Relaxed structures: Fm-3m Cu(100) on Pmc21 InGaN2(100) [wurtzite (11-20)]

5 cells of Cu(100) on 1 of InGaN2(100), with [031] along [001]; the film is strained by +3.6% and −3.4% in the plane and +0.3% along its normal. The learned potential PET-MAD placed the film on the substrate, for up to three pairs of terminations. DFT then relaxed up to 6 Å on each side of the interface, with the rest of the substrate held and the rest of the film rigid, and the same atoms of each slab alone.

The interface (Cu35Ga14In14N28), relaxed in r2SCAN+rVV10:
91
Lattice="5.4497 0 0 0 5.8485 0 0 0 48" pbc="T T F"
N 1.891 2.066 6.83
N 4.616 3.784 6.826
Ga 0.09 2.215 7.153
Ga 2.816 3.635 7.152
In 2.705 0.974 8.465
In 5.43 4.876 8.463
N 4.872 1.088 8.57
N 2.149 4.763 8.57
Ga 0.01 2.002 10.243
N 1.956 2.067 10.192
Ga 2.736 3.847 10.242
N 4.682 3.783 10.19
In 2.726 1.012 11.878
N 4.896 1.078 11.878
In 0.001 4.837 11.878
N 2.172 4.771 11.878
Ga 0.007 1.987 13.548
N 1.951 2.085 13.548
N 4.676 3.763 13.548
Ga 2.732 3.862 13.548
In 2.726 1.012 15.219
N 4.896 1.078 15.219
In 0.001 4.837 15.219
N 2.172 4.771 15.219
Ga 0.007 1.987 16.89
N 1.951 2.085 16.89
N 4.676 3.763 16.89
Ga 2.732 3.862 16.89
In 2.726 1.012 18.56
N 4.896 1.078 18.56
In 0.001 4.837 18.56
N 2.172 4.771 18.56
Ga 0.007 1.987 20.231
N 1.951 2.085 20.231
N 4.676 3.763 20.231
Ga 2.732 3.862 20.231
In 2.726 1.012 21.901
N 4.896 1.078 21.901
In 0.001 4.837 21.901
N 2.172 4.771 21.901
Ga 0.007 1.987 23.572
N 1.951 2.085 23.572
N 4.676 3.763 23.572
Ga 2.732 3.862 23.572
In 2.728 1.02 25.248
N 4.897 1.08 25.233
In 0.004 4.843 25.24
N 2.169 4.786 25.206
Ga 0.011 1.989 26.895
N 1.948 2.124 26.908
N 4.653 3.754 26.907
Ga 2.713 3.897 26.882
N 2.108 4.89 28.413
N 4.936 1.092 28.543
In 2.727 1.095 28.593
In 5.396 4.834 28.565
Cu 0.514 1.451 30.276
Cu 1.926 4.5 30.354
Cu 3.955 0.02 30.747
Cu 2.856 2.328 30.82
Cu 4.953 3.594 30.782
Cu 2.233 0.609 32.361
Cu 1.187 2.962 32.409
Cu 0.167 5.287 32.389
Cu 4.53 1.745 32.452
Cu 3.326 4.164 32.457
Cu 3.925 0.035 34.188
Cu 0.675 1.195 34.209
Cu 2.84 2.365 34.188
Cu 5.008 3.544 34.198
Cu 1.732 4.718 34.211
Cu 2.291 0.617 35.979
Cu 4.471 1.787 35.979
Cu 1.201 2.956 35.979
Cu 3.381 4.126 35.979
Cu 0.111 5.296 35.979
Cu 3.926 0.034 37.737
Cu 0.656 1.204 37.737
Cu 2.836 2.374 37.737
Cu 5.016 3.543 37.737
Cu 1.746 4.713 37.737
Cu 2.289 0.615 39.519
Cu 4.469 1.785 39.519
Cu 1.199 2.955 39.519
Cu 3.379 4.124 39.519
Cu 0.109 5.294 39.519
Cu 3.923 0.031 41.241
Cu 0.653 1.2 41.241
Cu 2.833 2.37 41.241
Cu 5.013 3.54 41.241
Cu 1.743 4.709 41.241

The strained slab of Fm-3m Cu(100) alone (Cu35), relaxed in r2SCAN+rVV10:
35
Lattice="5.4497 0 0 0 5.8485 0 0 0 24" pbc="T T F"
Cu 3.943 0.051 6.736
Cu 0.675 1.218 6.739
Cu 2.852 2.391 6.737
Cu 5.034 3.559 6.738
Cu 1.764 4.728 6.737
Cu 2.31 0.631 8.463
Cu 4.488 1.805 8.461
Cu 1.22 2.972 8.463
Cu 3.4 4.145 8.462
Cu 0.129 5.313 8.461
Cu 3.944 0.05 10.244
Cu 0.674 1.219 10.243
Cu 2.855 2.389 10.243
Cu 5.033 3.559 10.243
Cu 1.765 4.727 10.243
Cu 2.31 0.635 12.002
Cu 4.49 1.804 12.002
Cu 1.22 2.974 12.002
Cu 3.4 4.144 12.002
Cu 0.13 5.314 12.002
Cu 3.944 0.052 13.76
Cu 0.674 1.222 13.76
Cu 2.854 2.391 13.76
Cu 5.034 3.561 13.76
Cu 1.764 4.731 13.76
Cu 2.308 0.633 15.542
Cu 4.487 1.803 15.542
Cu 1.218 2.973 15.542
Cu 3.397 4.142 15.542
Cu 0.128 5.312 15.542
Cu 3.942 0.049 17.264
Cu 0.672 1.218 17.264
Cu 2.852 2.388 17.264
Cu 5.032 3.558 17.264
Cu 1.762 4.727 17.264

The interface (Cu35Ga14In14N28), relaxed in r2SCAN+rVV10:
91
Lattice="5.4497 0 0 0 5.8485 0 0 0 48" pbc="T T F"
N 4.89 1.085 6.956
N 2.165 4.765 6.956
In 2.839 0.889 7.064
In 0.112 4.96 7.061
Ga 0.002 1.978 8.573
N 1.946 2.096 8.566
N 4.671 3.754 8.564
Ga 2.727 3.872 8.573
In 2.729 1.014 10.273
N 4.904 1.08 10.272
In 0.004 4.834 10.272
N 2.178 4.769 10.273
Ga 0.007 1.987 11.933
N 1.951 2.085 11.933
N 4.676 3.763 11.933
Ga 2.732 3.862 11.933
In 2.726 1.012 13.603
N 4.896 1.078 13.603
In 0.001 4.837 13.603
N 2.172 4.771 13.603
Ga 0.007 1.987 15.274
N 1.951 2.085 15.274
N 4.676 3.763 15.274
Ga 2.732 3.862 15.274
In 2.726 1.012 16.945
N 4.896 1.078 16.945
In 0.001 4.837 16.945
N 2.172 4.771 16.945
Ga 0.007 1.987 18.615
N 1.951 2.085 18.615
N 4.676 3.763 18.615
Ga 2.732 3.862 18.615
In 2.726 1.012 20.286
N 4.896 1.078 20.286
In 0.001 4.837 20.286
N 2.172 4.771 20.286
Ga 0.007 1.987 21.956
N 1.951 2.085 21.956
N 4.676 3.763 21.956
Ga 2.732 3.862 21.956
In 2.726 1.012 23.627
N 4.896 1.078 23.627
In 0.001 4.837 23.627
N 2.172 4.771 23.627
Ga 0.015 1.995 25.267
N 1.953 2.089 25.298
N 4.681 3.768 25.324
Ga 2.736 3.858 25.272
N 4.867 1.044 26.896
N 2.153 4.812 26.894
In 2.713 1.028 27.005
In 5.439 4.827 27.03
Ga 5.426 1.973 28.489
N 1.88 2.193 28.549
Ga 2.678 3.939 28.541
N 4.661 3.736 28.718
Cu 0.548 4.305 30.275
Cu 1.75 1.642 30.416
Cu 3.923 2.931 30.541
Cu 4.908 0.648 30.555
Cu 2.782 5.27 30.593
Cu 2.203 3.528 32.216
Cu 1.132 0.023 32.27
Cu 3.31 1.219 32.295
Cu 0.092 2.362 32.264
Cu 4.446 4.677 32.292
Cu 3.868 2.951 34.042
Cu 2.785 5.284 34.038
Cu 4.957 0.606 34.056
Cu 1.685 1.78 34.05
Cu 0.618 4.111 34.051
Cu 1.148 0.022 35.824
Cu 3.328 1.192 35.824
Cu 0.058 2.361 35.824
Cu 2.238 3.531 35.824
Cu 4.418 4.701 35.824
Cu 4.962 0.609 37.582
Cu 1.692 1.778 37.582
Cu 3.872 2.948 37.582
Cu 0.603 4.118 37.582
Cu 2.782 5.288 37.582
Cu 1.146 0.02 39.364
Cu 3.325 1.19 39.364
Cu 0.056 2.36 39.364
Cu 2.236 3.529 39.364
Cu 4.415 4.699 39.364
Cu 4.96 0.605 41.086
Cu 1.69 1.775 41.086
Cu 3.87 2.945 41.086
Cu 0.6 4.114 41.086
Cu 2.78 5.284 41.086
